Relaxed structures: Fm-3m CaF2(111) on F-43m ZnS(111)A

4 cells of CaF2(111) on 4 of ZnS(111)A, with [1-10] along [10-1]; the film is strained by −1.0% and −1.0% in the plane and +1.1% along its normal. The learned potential PET-MAD placed the film on the substrate, for up to three pairs of terminations. DFT then relaxed up to 6 Å on each side of the interface, with the rest of the substrate held and the rest of the film rigid, and the same atoms of each slab alone.

The interface (24 Ca, 48 F, 32 S and 32 Zn atoms), relaxed in r2SCAN+rVV10:
136
Lattice="7.595 0 0 -3.7975 6.5775 0 0 0 56" pbc="T T F"
S 1.9 1.062 6.626
S -0.032 4.409 6.628
S 3.834 4.409 6.627
Zn -1.897 5.488 7.501
Zn 0.385 2.419 7.56
Zn 3.415 2.419 7.558
Zn 1.9 5.043 7.559
S -0.017 2.185 9.824
S 3.81 2.186 9.822
S -1.898 5.483 9.846
S 1.898 5.5 9.823
Zn -1.901 3.311 10.602
Zn 1.896 3.291 10.614
Zn -3.78 6.568 10.603
Zn -0.018 6.57 10.602
S 0 0 12.931
S 3.798 0 12.931
S -1.899 3.289 12.931
S 1.899 3.289 12.931
Zn 1.899 1.096 13.706
Zn 5.696 1.096 13.706
Zn 0 4.385 13.706
Zn 3.797 4.385 13.706
S 1.899 1.096 16.032
S 5.696 1.096 16.032
S 0 4.385 16.032
S 3.797 4.385 16.032
Zn 0 2.192 16.807
Zn 3.797 2.192 16.807
Zn -1.899 5.481 16.807
Zn 1.899 5.481 16.807
S 0 2.192 19.133
S 3.797 2.192 19.133
S -1.899 5.481 19.133
S 1.899 5.481 19.133
Zn 0 0 19.908
Zn 3.798 0 19.908
Zn -1.899 3.289 19.908
Zn 1.899 3.289 19.908
S 0 0 22.233
S 3.798 0 22.233
S -1.899 3.289 22.233
S 1.899 3.289 22.233
Zn 1.899 1.096 23.008
Zn 5.696 1.096 23.008
Zn 0 4.385 23.008
Zn 3.797 4.385 23.008
S 1.973 1.112 25.32
S 5.619 1.111 25.321
S -0.001 4.378 25.331
S 3.796 4.346 25.363
Zn -0.001 2.125 25.924
Zn -1.915 5.503 26.062
Zn 1.913 5.502 26.066
Zn 3.796 2.202 26.367
S -0.003 2.014 28.198
S -1.927 5.519 28.382
S 1.924 5.517 28.388
S 3.793 2.19 28.792
Zn -1.698 3.315 29.133
Zn 1.685 3.315 29.14
Zn 3.797 6.53 29.178
Zn -0.002 6.338 29.441
S -0.013 4.045 30.628
F 3.799 6.497 31.271
F 3.814 0.189 31.543
F 2.055 3.042 32.214
F 5.559 3.043 32.26
Ca 1.858 5.26 32.636
Ca 0.008 2.085 32.691
Ca -1.845 5.256 32.653
Ca 3.802 1.978 32.857
F 1.838 0.775 33.488
F 5.772 0.768 33.491
F 3.798 4.496 33.5
F 0.014 4.353 33.601
F 0.007 2.043 35.031
F 3.803 2.034 35.08
F -1.884 5.292 35.126
F 1.897 5.293 35.136
Ca 1.889 0.908 35.88
Ca 5.719 0.907 35.878
Ca 0.008 4.22 35.908
Ca 3.803 4.242 35.877
F 1.909 3.092 36.683
F 5.699 3.094 36.682
F 0.005 6.431 36.683
F 3.806 6.426 36.687
F 1.905 0.923 38.242
F 5.702 0.923 38.242
F 0.006 4.212 38.242
F 3.804 4.212 38.242
Ca 1.905 3.115 39.043
Ca 5.702 3.115 39.043
Ca 0.006 6.404 39.043
Ca 3.804 6.404 39.043
F 0.006 2.019 39.845
F 3.804 2.019 39.845
F -1.893 5.308 39.845
F 1.905 5.308 39.845
F 1.905 3.115 41.411
F 5.702 3.115 41.411
F 0.006 6.404 41.411
F 3.804 6.404 41.411
Ca 0.006 2.019 42.213
Ca 3.804 2.019 42.213
Ca -1.893 5.308 42.213
Ca 1.905 5.308 42.213
F 1.905 0.923 43.014
F 5.702 0.923 43.014
F 0.006 4.212 43.014
F 3.804 4.212 43.014
F 0.006 2.018 44.582
F 3.804 2.018 44.582
F -1.893 5.306 44.582
F 1.905 5.306 44.582
Ca 1.901 0.923 45.389
Ca 5.699 0.923 45.389
Ca 0.003 4.211 45.389
Ca 3.8 4.211 45.389
F 1.905 3.115 46.19
F 5.703 3.115 46.19
F 0.006 6.404 46.19
F 3.804 6.404 46.19
F 1.908 0.923 47.731
F 5.706 0.923 47.731
F 0.009 4.212 47.731
F 3.807 4.212 47.731
Ca 1.906 3.114 48.539
Ca 5.704 3.114 48.539
Ca 0.007 6.403 48.539
Ca 3.805 6.403 48.539
F 0.009 2.021 49.368
F 3.807 2.021 49.368
F -1.889 5.31 49.368
F 1.908 5.31 49.368

The strained slab of Fm-3m CaF2(111) alone (24 Ca and 48 F atoms), relaxed in r2SCAN+rVV10:
72
Lattice="7.595 0 0 -3.7975 6.5775 0 0 0 30.72" pbc="T T F"
F 1.901 3.102 6.644
F 5.698 3.102 6.644
F 0.003 6.391 6.644
F 3.8 6.391 6.644
Ca 0.002 2.006 7.46
Ca 3.8 2.006 7.46
Ca -1.897 5.295 7.46
Ca 1.901 5.295 7.46
F 1.901 0.91 8.266
F 5.699 0.91 8.266
F 0.002 4.199 8.266
F 3.799 4.198 8.266
F 0.001 2.006 9.808
F 3.799 2.006 9.807
F -1.897 5.295 9.808
F 1.9 5.295 9.808
Ca 1.9 0.91 10.612
Ca 5.697 0.91 10.612
Ca 0.001 4.199 10.612
Ca 3.799 4.199 10.612
F 1.9 3.102 11.412
F 5.697 3.102 11.412
F 0.001 6.391 11.412
F 3.798 6.391 11.412
F 1.899 0.91 12.974
F 5.696 0.91 12.974
F 0 4.199 12.974
F 3.797 4.199 12.974
Ca 1.899 3.103 13.776
Ca 5.696 3.103 13.776
Ca 0 6.391 13.776
Ca 3.797 6.391 13.776
F 0 2.006 14.578
F 3.797 2.006 14.578
F -1.899 5.295 14.578
F 1.899 5.295 14.578
F 1.899 3.102 16.144
F 5.696 3.102 16.144
F 0 6.391 16.144
F 3.797 6.391 16.144
Ca 0 2.006 16.945
Ca 3.797 2.006 16.945
Ca -1.899 5.295 16.945
Ca 1.899 5.295 16.945
F 1.899 0.91 17.747
F 5.696 0.91 17.747
F 0 4.199 17.747
F 3.797 4.199 17.747
F 0 2.005 19.315
F 3.797 2.005 19.315
F -1.899 5.293 19.315
F 1.899 5.293 19.315
Ca 1.895 0.91 20.122
Ca 5.693 0.91 20.122
Ca -0.004 4.199 20.122
Ca 3.794 4.199 20.122
F 1.899 3.102 20.923
F 5.696 3.102 20.923
F 0 6.391 20.923
F 3.798 6.391 20.923
F 1.902 0.91 22.464
F 5.699 0.91 22.464
F 0.003 4.199 22.464
F 3.801 4.199 22.464
Ca 1.9 3.101 23.272
Ca 5.697 3.101 23.272
Ca 0.001 6.39 23.272
Ca 3.799 6.39 23.272
F 0.003 2.008 24.101
F 3.801 2.008 24.101
F -1.896 5.297 24.101
F 1.902 5.297 24.101
